Relaxed crystal structures

GeSiS (P63/mmc), relaxed in r2SCAN+rVV10:
{"group": "P6_3/mmc", "cell": {"a": 11.246, "c": 3.549}, "sites": [["Ge", "6h", 0.4586, 0.9172, 0.25], ["Si", "6h", 0.211, 0.422, 0.25], ["S", "6h", 0.8552, 0.7104, 0.25]]}

GeSiS (Cmcm), relaxed in r2SCAN+rVV10:
{"group": "Cmcm", "cell": {"a": 3.949, "b": 18.948, "c": 3.511}, "sites": [["Ge", "4c", 0, 0.0417, 0.25], ["Si", "4c", 0, 0.612, 0.25], ["S", "4c", 0, 0.3186, 0.25]]}

GeSiS (P2221), relaxed in r2SCAN+rVV10:
{"group": "P222_1", "cell": {"a": 14.057, "b": 5.562, "c": 5.312}, "sites": [["Ge", "2c", 0, 0.2779, 0.25], ["Ge", "2a", 0.9015, 0, 0], ["Ge", "2b", 0.1126, 0.5, 0], ["Si", "4e", 0.1934, 0.8455, 0.1574], ["S", "4e", 0.3391, 0.7557, 0.228], ["Si", "2a", 0.4192, 0, 0], ["S", "2d", 0.5, 0.2274, 0.25]]}

GeSiS (P-1), relaxed in r2SCAN+rVV10:
{"group": "P-1", "cell": {"a": 5.497, "b": 5.549, "c": 57.07, "alpha": 91.39, "beta": 88.63, "gamma": 89.72}, "sites": [["Ge", "2i", 0.1213, 0.8777, 0.0127], ["Ge", "2i", 0.6223, 0.3786, 0.0127], ["Si", "2i", 0.8644, 0.6354, 0.0369], ["Si", "2i", 0.3672, 0.1329, 0.0368], ["Ge", "2i", 0.6094, 0.8905, 0.0614], ["Ge", "2i", 0.11, 0.39, 0.0606], ["Ge", "2i", 0.8568, 0.1496, 0.0864], ["Ge", "2i", 0.3501, 0.6435, 0.0864], ["Si", "2i", 0.0973, 0.9025, 0.1106], ["Si", "2i", 0.5974, 0.4026, 0.1105], ["Ge", "2i", 0.8313, 0.6679, 0.1348], ["Ge", "2i", 0.3513, 0.1494, 0.1347], ["Si", "2i", 0.5847, 0.9153, 0.1612], ["Ge", "2i", 0.0856, 0.4145, 0.1578], ["Ge", "2i", 0.8404, 0.18, 0.1841], ["Ge", "2i", 0.3176, 0.6622, 0.1841], ["Ge", "2i", 0.0724, 0.9275, 0.2104], ["Ge", "2i", 0.5725, 0.4274, 0.2097], ["Si", "2i", 0.7203, 0.7747, 0.2313], ["Si", "2i", 0.4141, 0.0909, 0.2313], ["S", "2i", 0.7757, 0.6923, 0.2673], ["S", "2i", 0.3413, 0.1916, 0.2673], ["Si", "2i", 0.5536, 0.9468, 0.2868], ["S", "2i", 0.7928, 0.1746, 0.3066], ["S", "2i", 0.3044, 0.729, 0.3066], ["Si", "2i", 0.044, 0.9563, 0.325], ["S", "2i", 0.2614, 0.2103, 0.3438], ["S", "2i", 0.8171, 0.7118, 0.3438], ["Si", "2i", 0.0345, 0.4658, 0.3627], ["S", "2i", 0.2792, 0.6915, 0.3816], ["S", "2i", 0.7804, 0.2495, 0.3816], ["Si", "2i", 0.525, 0.4753, 0.4006], ["S", "2i", 0.7429, 0.7294, 0.4193], ["S", "2i", 0.2977, 0.2304, 0.4193], ["Si", "2i", 0.5156, 0.9846, 0.4382], ["S", "2i", 0.7611, 0.2113, 0.457], ["S", "2i", 0.2609, 0.7674, 0.457], ["Si", "2i", 0.0061, 0.9942, 0.4763], ["S", "2i", 0.185, 0.2335, 0.5]]}

GeSiS (C222), relaxed in r2SCAN+rVV10:
{"group": "C222", "cell": {"a": 107.97, "b": 5.496, "c": 5.51}, "sites": [["Si", "2a", 0, 0, 0], ["Si", "2d", 0, 0, 0.5], ["S", "8l", 0.0105, 0.2122, 0.25], ["S", "8l", 0.034, 0.2878, 0.75], ["Si", "4e", 0.5445, 0, 0], ["Si", "4f", 0.5445, 0, 0.5], ["S", "8l", 0.055, 0.7122, 0.75], ["S", "8l", 0.0784, 0.7876, 0.2508], ["Si", "4e", 0.0888, 0, 0], ["Si", "4f", 0.089, 0, 0.5], ["S", "8l", 0.0993, 0.2151, 0.249], ["S", "8l", 0.1224, 0.2542, 0.7495], ["Si", "4e", 0.1332, 0, 0], ["Si", "4f", 0.6334, 0, 0.5], ["Ge", "8l", 0.1458, 0.249, 0.25], ["Ge", "4e", 0.6591, 0, 0], ["Ge", "4f", 0.1592, 0, 0.5], ["Si", "8l", 0.1719, 0.2505, 0.7499], ["Ge", "4e", 0.1847, 0, 0], ["Ge", "4f", 0.6847, 0, 0.5], ["Ge", "8l", 0.1982, 0.2498, 0.2499], ["Si", "4e", 0.711, 0, 0], ["Si", "4f", 0.211, 0, 0.5], ["Ge", "8l", 0.2238, 0.2501, 0.75], ["Ge", "4e", 0.2372, 0, 0], ["Ge", "4f", 0.7372, 0, 0.5], ["Si", "4k", 0.25, 0.25, 0.25]]}

GeSiS (P2), relaxed in r2SCAN+rVV10:
{"group": "P2", "cell": {"a": 5.532, "b": 5.418, "c": 17.477, "beta": 100.38}, "sites": [["Ge", "1a", 0, 0.25, 0], ["Ge", "1c", 0.5, 0.7353, 0], ["Ge", "2e", 0.2978, -0.01, 0.0828], ["Ge", "2e", 0.7977, 0.4947, 0.0857], ["Si", "2e", 0.1021, 0.7362, 0.1658], ["Si", "2e", 0.5859, 0.247, 0.1635], ["S", "2e", 0.8764, -0.0068, 0.2359], ["Ge", "2e", 0.4347, 0.5234, 0.2557], ["Si", "2e", 0.1706, 0.2449, 0.3065], ["S", "2e", 0.4018, 0.9774, 0.3754], ["S", "2e", 0.9577, 0.4613, 0.3746], ["Si", "2e", 0.213, 0.7201, 0.4369], ["S", "1b", 0, 0.9453, 0.5], ["S", "1d", 0.5, 0.4965, 0.5]]}

Ge3Si4P2S3 (C222), relaxed in r2SCAN+rVV10:
{"group": "C222", "cell": {"a": 5.454, "b": 34.112, "c": 5.382}, "sites": [["Ge", "2a", 0, 0, 0], ["Ge", "2c", 0.5, 0, 0.5], ["Ge", "8l", 0.2489, 0.0427, 0.247], ["Si", "4g", 0, 0.2822, 0], ["Si", "4g", 0, 0.4159, 0], ["Si", "4h", 0, 0.0828, 0.5], ["Si", "4h", 0, 0.3476, 0.5], ["P", "8l", 0.2341, 0.1223, 0.7573], ["S", "4k", 0.25, 0.25, 0.7726], ["S", "8l", 0.2285, 0.3135, 0.256]]}

GeSiS (P4/mmm), relaxed in r2SCAN+rVV10:
{"group": "P4/mmm", "cell": {"a": 8.923, "c": 3.945}, "sites": [["Ge", "4l", 0.1955, 0, 0], ["Si", "4m", 0.3453, 0, 0.5], ["S", "4o", 0.1855, 0.5, 0.5]]}

GeSiS (P2221), relaxed in r2SCAN+rVV10:
{"group": "P222_1", "cell": {"a": 47.926, "b": 5.545, "c": 5.513}, "sites": [["Si", "2c", 0, 0.7506, 0.25], ["Si", "2a", 0.028, 0, 0], ["Si", "2b", 0.9722, 0.5, 0], ["Ge", "4e", 0.0567, 0.251, 0.2511], ["Ge", "2a", 0.9132, 0, 0], ["Ge", "2b", 0.0867, 0.5, 0], ["Ge", "4e", 0.1168, 0.752, 0.2472], ["Ge", "2a", 0.148, 0, 0], ["Si", "2b", 0.8558, 0.5, 0], ["Ge", "4e", 0.1754, 0.2651, 0.2679], ["Ge", "2a", 0.7935, 0, 0], ["Ge", "2b", 0.2057, 0.5, 0], ["Si", "4e", 0.2314, 0.843, 0.1518], ["S", "4e", 0.2742, 0.7508, 0.2161], ["Si", "2a", 0.2975, 0, 0], ["S", "4e", 0.321, 0.2226, 0.2449], ["Si", "2a", 0.6571, 0, 0], ["S", "4e", 0.3653, 0.25, 0.7215], ["Si", "2b", 0.6123, 0.5, 0], ["S", "4e", 0.4102, 0.2791, 0.25], ["Si", "2b", 0.4327, 0.5, 0], ["S", "4e", 0.4551, 0.75, 0.2219], ["Si", "2a", 0.4775, 0, 0], ["S", "2d", 0.5, 0.221, 0.25]]}

GeSiS (C2/c), relaxed in r2SCAN+rVV10:
{"group": "C2/c", "cell": {"a": 5.131, "b": 20.695, "c": 5.132, "beta": 100.1}, "sites": [["Ge", "8f", 0.1856, 0.1953, 0.4354], ["Si", "4e", 0, 0.6317, 0.25], ["Si", "4e", 0, 0.8681, 0.25], ["S", "8f", 0.2342, 0.4345, 0.0165]]}
